Relaxed structures from a DFT study of interstitial C at the (211) twin boundary in C11b WSi2

They can include metastable forms and reference structures, such as a clean host or a free molecule. Learned potentials proposed many of the starting structures, and made any amorphous part.

A slab (CSi108W54), relaxed in r2SCAN with the first 27 atoms held:
163
Lattice="9.3358 3.9674 0 -2.8725 7.9348 0 0 0 38.05" pbc="T T F"
Si 0.029 4.459 16.328
Si 7.211 4.459 16.328
Si 2.183 8.426 16.328
W 5.057 3.091 16.752
W 0.03 7.058 16.752
W 7.212 7.058 16.752
Si 2.868 1.698 17.099
Si 5.023 5.665 17.099
Si 7.177 9.633 17.099
W 0.805 2.892 18.322
Si 3.208 4.113 18.301
Si 0.98 5.388 18.327
Si 8.161 5.387 18.327
W 2.959 6.859 18.322
Si -1.819 8.081 18.301
Si 5.363 8.081 18.301
Si 3.134 9.355 18.327
W 5.113 10.826 18.322
Si 2.838 1.694 19.545
Si 4.993 5.662 19.545
Si 7.147 9.629 19.545
W 5.024 3.082 19.888
W -0.003 7.05 19.888
W 7.179 7.05 19.888
Si 0.002 4.45 20.311
Si 7.183 4.449 20.311
Si 2.156 8.417 20.311
Si 1.235 6.332 6.494
Si 8.417 6.332 6.494
Si 3.39 10.3 6.494
W -0.725 4.819 7.056
W 6.457 4.819 7.056
W 1.43 8.786 7.056
Si 4.274 3.494 7.413
Si -0.753 7.461 7.413
Si 6.428 7.461 7.413
Si 2.178 2.005 7.845
Si 4.333 5.972 7.845
Si 6.487 9.94 7.845
W 0.004 0.66 8.36
W 2.159 4.627 8.36
W 4.313 8.594 8.36
Si 0.028 3.202 8.729
Si 7.209 3.202 8.729
Si 2.183 7.17 8.729
Si 0.005 5.776 9.273
Si 7.186 5.776 9.273
Si 2.159 9.743 9.273
W 5.041 4.364 9.783
W 0.014 8.332 9.783
W 7.196 8.332 9.783
Si 2.884 2.96 10.197
Si -2.143 6.927 10.197
Si 5.039 6.927 10.197
Si 0.731 1.537 10.644
Si 2.886 5.504 10.644
Si 5.04 9.472 10.644
W 0.737 4.106 11.154
W 7.919 4.106 11.154
W 2.892 8.074 11.154
Si 5.769 2.704 11.621
Si 0.742 6.671 11.621
Si 7.923 6.671 11.621
Si -1.421 5.253 12.089
Si 5.761 5.253 12.089
Si 0.734 9.22 12.089
W 3.608 3.849 12.566
W -1.418 7.816 12.566
W 5.763 7.816 12.566
Si 1.462 2.45 13.046
Si 3.616 6.418 13.046
Si 5.771 10.385 13.046
Si 1.448 4.995 13.47
Si 8.629 4.995 13.47
Si 3.602 8.962 13.47
W -0.699 3.582 13.981
W 6.483 3.582 13.981
W 1.456 7.549 13.981
Si 4.332 2.186 14.457
Si -0.694 6.153 14.457
Si 6.487 6.153 14.457
Si 4.301 4.723 14.888
Si -0.726 8.69 14.888
Si 6.455 8.69 14.888
W 2.158 3.325 15.371
W 4.313 7.293 15.372
W 6.467 11.26 15.371
Si 0.05 1.916 15.87
Si 2.204 5.883 15.87
Si 4.358 9.851 15.87
Si 0.022 1.91 20.769
Si 2.177 5.878 20.77
Si 4.331 9.845 20.77
W 2.13 3.318 21.28
W 4.284 7.284 21.281
W 6.438 11.252 21.281
Si 4.271 4.713 21.75
Si -0.756 8.681 21.751
Si 6.425 8.681 21.751
Si 4.302 2.177 22.185
Si -0.725 6.144 22.184
Si 6.456 6.144 22.184
W -0.732 3.574 22.659
W 6.448 3.572 22.658
W 1.421 7.54 22.659
Si 1.415 4.989 23.166
Si 8.596 4.991 23.166
Si 3.569 8.956 23.166
Si 1.431 2.447 23.589
Si 3.585 6.411 23.59
Si 5.74 10.381 23.59
W 3.581 3.842 24.088
W -1.446 7.812 24.089
W 5.732 7.81 24.087
Si -1.454 5.243 24.563
Si 5.73 5.241 24.56
Si 0.702 9.209 24.564
Si 5.731 2.702 25.028
Si 0.705 6.667 25.021
Si 7.883 6.67 25.026
W 0.702 4.105 25.484
W 7.881 4.103 25.479
W 2.855 8.063 25.481
Si 0.705 1.54 25.96
Si 2.862 5.497 25.969
Si 5.015 9.472 25.963
Si 2.864 2.961 26.435
Si -2.164 6.928 26.437
Si 5.016 6.92 26.436
W 5.016 4.354 26.905
W -0.008 8.335 26.907
W 7.16 8.328 26.891
Si -0.028 5.764 27.399
Si 7.16 5.762 27.406
Si 2.141 9.717 27.4
Si 2.135 7.162 27.839
Si -0.029 3.222 27.852
Si 7.168 3.216 27.851
W -0.016 0.66 28.27
W 2.132 4.613 28.297
W 4.286 8.574 28.279
Si 2.12 2.06 28.765
Si 4.286 6.015 28.82
Si 6.419 10.012 28.786
Si 4.321 3.465 29.281
Si -0.728 7.441 29.34
Si 6.453 7.429 29.325
W -0.784 4.917 29.648
W 6.465 4.883 29.686
W 1.448 8.823 29.693
Si -0.746 2.281 30.189
Si 1.402 6.256 30.215
Si 3.641 10.211 30.194
Si 3.553 7.672 30.645
Si 8.581 3.803 30.678
Si 1.135 3.891 30.674
W 1.454 1.247 31.02
W 5.702 9.039 31.02
W 3.508 4.941 31.059
Si 5.497 6.528 31.548
Si 3.912 2.488 31.564
Si -1.678 6.641 31.555
C 2.231 3.117 31.852

A slab (CSi108W54), relaxed in r2SCAN with the first 27 atoms held:
163
Lattice="9.3358 3.9674 0 -2.8725 7.9348 0 0 0 38.05" pbc="T T F"
Si 0.029 4.459 16.328
Si 7.211 4.459 16.328
Si 2.183 8.426 16.328
W 5.057 3.091 16.752
W 0.03 7.058 16.752
W 7.212 7.058 16.752
Si 2.868 1.698 17.099
Si 5.023 5.665 17.099
Si 7.177 9.633 17.099
W 0.805 2.892 18.322
Si 3.208 4.113 18.301
Si 0.98 5.388 18.327
Si 8.161 5.387 18.327
W 2.959 6.859 18.322
Si -1.819 8.081 18.301
Si 5.363 8.081 18.301
Si 3.134 9.355 18.327
W 5.113 10.826 18.322
Si 2.838 1.694 19.545
Si 4.993 5.662 19.545
Si 7.147 9.629 19.545
W 5.024 3.082 19.888
W -0.003 7.05 19.888
W 7.179 7.05 19.888
Si 0.002 4.45 20.311
Si 7.183 4.449 20.311
Si 2.156 8.417 20.311
Si 1.235 6.332 6.494
Si 8.416 6.332 6.494
Si 3.389 10.3 6.494
W -0.725 4.819 7.056
W 6.456 4.819 7.056
W 1.429 8.787 7.056
Si 4.273 3.494 7.413
Si -0.754 7.462 7.413
Si 6.428 7.462 7.413
Si 2.178 2.005 7.845
Si 4.332 5.973 7.845
Si 6.486 9.94 7.845
W 0.004 0.66 8.36
W 2.158 4.627 8.36
W 4.312 8.595 8.36
Si 0.028 3.203 8.729
Si 7.209 3.203 8.729
Si 2.182 7.17 8.729
Si 0.004 5.776 9.273
Si 7.186 5.776 9.273
Si 2.159 9.743 9.273
W 5.041 4.364 9.784
W 0.014 8.332 9.784
W 7.195 8.332 9.784
Si 2.884 2.96 10.197
Si -2.143 6.928 10.197
Si 5.038 6.928 10.197
Si 0.731 1.537 10.644
Si 2.885 5.504 10.644
Si 5.04 9.472 10.644
W 0.737 4.106 11.154
W 7.918 4.106 11.154
W 2.891 8.074 11.154
Si 5.768 2.704 11.621
Si 0.741 6.672 11.621
Si 7.923 6.672 11.621
Si -1.421 5.253 12.089
Si 5.76 5.253 12.089
Si 0.734 9.22 12.089
W 3.608 3.849 12.567
W -1.419 7.816 12.567
W 5.763 7.816 12.567
Si 1.462 2.45 13.046
Si 3.616 6.418 13.046
Si 5.771 10.385 13.046
Si 1.448 4.995 13.47
Si 8.629 4.995 13.47
Si 3.602 8.962 13.47
W -0.699 3.582 13.981
W 6.482 3.582 13.981
W 1.456 7.549 13.981
Si 4.332 2.186 14.457
Si -0.695 6.153 14.457
Si 6.487 6.153 14.457
Si 4.301 4.723 14.888
Si -0.726 8.69 14.888
Si 6.455 8.69 14.888
W 2.158 3.325 15.371
W 4.312 7.293 15.372
W 6.467 11.26 15.372
Si 0.05 1.916 15.87
Si 2.204 5.883 15.87
Si 4.358 9.851 15.87
Si 0.023 1.91 20.768
Si 2.177 5.878 20.769
Si 4.332 9.845 20.769
W 2.131 3.317 21.282
W 4.284 7.284 21.282
W 6.438 11.252 21.282
Si 4.271 4.712 21.75
Si -0.756 8.68 21.75
Si 6.425 8.68 21.75
Si 4.303 2.176 22.183
Si -0.725 6.144 22.183
Si 6.456 6.144 22.184
W -0.732 3.572 22.659
W 6.447 3.572 22.66
W 1.421 7.539 22.659
Si 1.415 4.988 23.164
Si 8.596 4.99 23.166
Si 3.569 8.956 23.167
Si 1.431 2.444 23.587
Si 3.585 6.413 23.589
Si 5.741 10.38 23.588
W 3.581 3.842 24.092
W -1.445 7.81 24.093
W 5.735 7.809 24.088
Si -1.452 5.238 24.559
Si 5.729 5.239 24.562
Si 0.705 9.207 24.558
Si 5.731 2.703 25.029
Si 0.707 6.666 25.023
Si 7.883 6.668 25.025
W 0.705 4.101 25.48
W 7.88 4.103 25.48
W 2.853 8.066 25.483
Si 0.704 1.537 25.961
Si 2.86 5.503 25.961
Si 5.012 9.474 25.958
Si 2.862 2.956 26.432
Si -2.168 6.92 26.427
Si 5.014 6.924 26.433
W 5.003 4.353 26.914
W 0.001 8.326 26.916
W 7.163 8.326 26.898
Si -0.015 5.745 27.395
Si 7.157 5.758 27.405
Si 2.138 9.725 27.396
Si -0.026 3.21 27.855
Si 7.159 3.214 27.862
Si 2.133 7.179 27.869
W -0.023 0.651 28.269
W 2.144 4.611 28.288
W 4.272 8.592 28.269
Si 2.11 2.055 28.757
Si 4.282 6.036 28.781
Si 6.429 9.991 28.783
Si -0.762 7.404 29.242
Si 4.309 3.47 29.346
Si 6.468 7.422 29.321
W -0.735 4.882 29.675
W 6.435 4.882 29.675
W 1.38 8.841 29.845
Si 1.426 6.201 30.227
Si 3.614 10.202 30.219
Si -0.756 2.282 30.252
Si 1.358 3.745 30.641
Si 3.561 7.719 30.626
Si 8.524 3.778 30.687
W 1.439 1.087 30.96
W 3.562 5.133 31.012
W 5.707 9.031 31.005
Si -1.714 6.533 31.498
Si 5.55 6.574 31.567
C 0.45 8.981 31.666
Si 3.452 2.842 31.813

A slab (CSi108W54), relaxed in r2SCAN with the first 27 atoms held:
163
Lattice="9.3358 3.9674 0 -2.8725 7.9348 0 0 0 38.05" pbc="T T F"
Si 0.029 4.459 16.328
Si 7.211 4.459 16.328
Si 2.183 8.426 16.328
W 5.057 3.091 16.752
W 0.03 7.058 16.752
W 7.212 7.058 16.752
Si 2.868 1.698 17.099
Si 5.023 5.665 17.099
Si 7.177 9.633 17.099
W 0.805 2.892 18.322
Si 3.208 4.113 18.301
Si 0.98 5.388 18.327
Si 8.161 5.387 18.327
W 2.959 6.859 18.322
Si -1.819 8.081 18.301
Si 5.363 8.081 18.301
Si 3.134 9.355 18.327
W 5.113 10.826 18.322
Si 2.838 1.694 19.545
Si 4.993 5.662 19.545
Si 7.147 9.629 19.545
W 5.024 3.082 19.888
W -0.003 7.05 19.888
W 7.179 7.05 19.888
Si 0.002 4.45 20.311
Si 7.183 4.449 20.311
Si 2.156 8.417 20.311
Si 1.235 6.332 6.494
Si 8.417 6.332 6.494
Si 3.39 10.3 6.494
W -0.725 4.819 7.057
W 6.457 4.819 7.057
W 1.43 8.787 7.057
Si 4.274 3.494 7.413
Si -0.753 7.462 7.413
Si 6.428 7.462 7.413
Si 2.178 2.005 7.845
Si 4.333 5.973 7.845
Si 6.487 9.94 7.845
W 0.004 0.66 8.36
W 2.159 4.627 8.36
W 4.313 8.595 8.36
Si 0.028 3.202 8.729
Si 7.21 3.202 8.729
Si 2.183 7.17 8.729
Si 0.005 5.776 9.274
Si 7.186 5.776 9.274
Si 2.159 9.743 9.274
W 5.042 4.364 9.784
W 0.015 8.332 9.784
W 7.196 8.332 9.784
Si 2.885 2.96 10.198
Si -2.142 6.927 10.198
Si 5.039 6.927 10.198
Si 0.731 1.537 10.644
Si 2.886 5.504 10.644
Si 5.04 9.472 10.644
W 0.737 4.106 11.154
W 7.919 4.106 11.154
W 2.892 8.074 11.154
Si 5.769 2.704 11.621
Si 0.742 6.672 11.621
Si 7.923 6.672 11.621
Si -1.42 5.253 12.089
Si 5.761 5.253 12.089
Si 0.734 9.22 12.089
W 3.609 3.849 12.566
W -1.418 7.816 12.566
W 5.763 7.816 12.566
Si 1.462 2.45 13.046
Si 3.617 6.418 13.047
Si 5.771 10.385 13.046
Si 1.448 4.995 13.47
Si 8.629 4.995 13.47
Si 3.602 8.962 13.471
W -0.699 3.582 13.981
W 6.483 3.582 13.981
W 1.456 7.549 13.981
Si 4.332 2.186 14.457
Si -0.694 6.153 14.457
Si 6.487 6.153 14.457
Si 4.301 4.723 14.888
Si -0.726 8.69 14.888
Si 6.455 8.69 14.888
W 2.158 3.325 15.371
W 4.313 7.293 15.372
W 6.467 11.26 15.371
Si 0.05 1.916 15.87
Si 2.204 5.884 15.87
Si 4.358 9.851 15.87
Si 0.023 1.91 20.769
Si 2.177 5.877 20.771
Si 4.332 9.845 20.769
W 2.13 3.317 21.282
W 4.284 7.284 21.28
W 6.44 11.252 21.28
Si 4.271 4.712 21.75
Si 6.426 8.68 21.749
Si -0.756 8.68 21.752
Si 4.302 2.175 22.185
Si -0.724 6.144 22.185
Si 6.458 6.143 22.182
W -0.731 3.572 22.659
W 6.45 3.572 22.657
W 1.422 7.538 22.66
Si 1.415 4.988 23.171
Si 8.599 4.989 23.167
Si 3.57 8.956 23.165
Si 1.431 2.444 23.593
Si 3.587 6.41 23.588
Si 5.743 10.379 23.587
W 3.58 3.84 24.087
W -1.445 7.809 24.09
W 5.736 7.81 24.085
Si -1.449 5.242 24.562
Si 5.732 5.239 24.555
Si 0.702 9.207 24.565
Si 5.733 2.699 25.024
Si 0.704 6.667 25.034
Si 7.889 6.67 25.025
W 0.701 4.1 25.491
W 7.885 4.102 25.478
W 2.857 8.066 25.478
Si 0.706 1.537 25.97
Si 2.86 5.5 25.963
Si 5.02 9.472 25.956
Si 2.862 2.954 26.436
Si -2.161 6.927 26.439
Si 5.016 6.921 26.424
W 5.015 4.354 26.892
W -0.009 8.325 26.907
W 7.172 8.33 26.898
Si -0.022 5.757 27.428
Si 7.16 5.757 27.383
Si 2.137 9.718 27.399
Si 7.173 3.204 27.846
Si -0.019 3.218 27.878
Si 2.137 7.174 27.855
W -0.017 0.647 28.278
W 2.143 4.616 28.286
W 4.295 8.583 28.26
Si 2.135 2.058 28.786
Si 4.28 6.029 28.773
Si 6.467 10.001 28.805
Si 4.305 3.438 29.298
Si 6.412 7.443 29.283
Si -0.715 7.408 29.357
W -0.737 4.856 29.722
W 6.408 4.865 29.653
W 1.427 8.835 29.69
Si 8.392 6.167 30.14
Si 1.461 6.254 30.247
Si 3.587 10.189 30.201
Si 3.563 7.708 30.64
Si 8.494 3.718 30.659
Si 1.577 3.84 30.713
W 1.36 1.229 31.006
W 3.638 5.087 31.007
W 5.707 9.058 31.009
C 0.121 2.993 31.323
Si 3.498 2.566 31.538
Si 5.589 6.588 31.576
Si -1.692 6.67 31.618
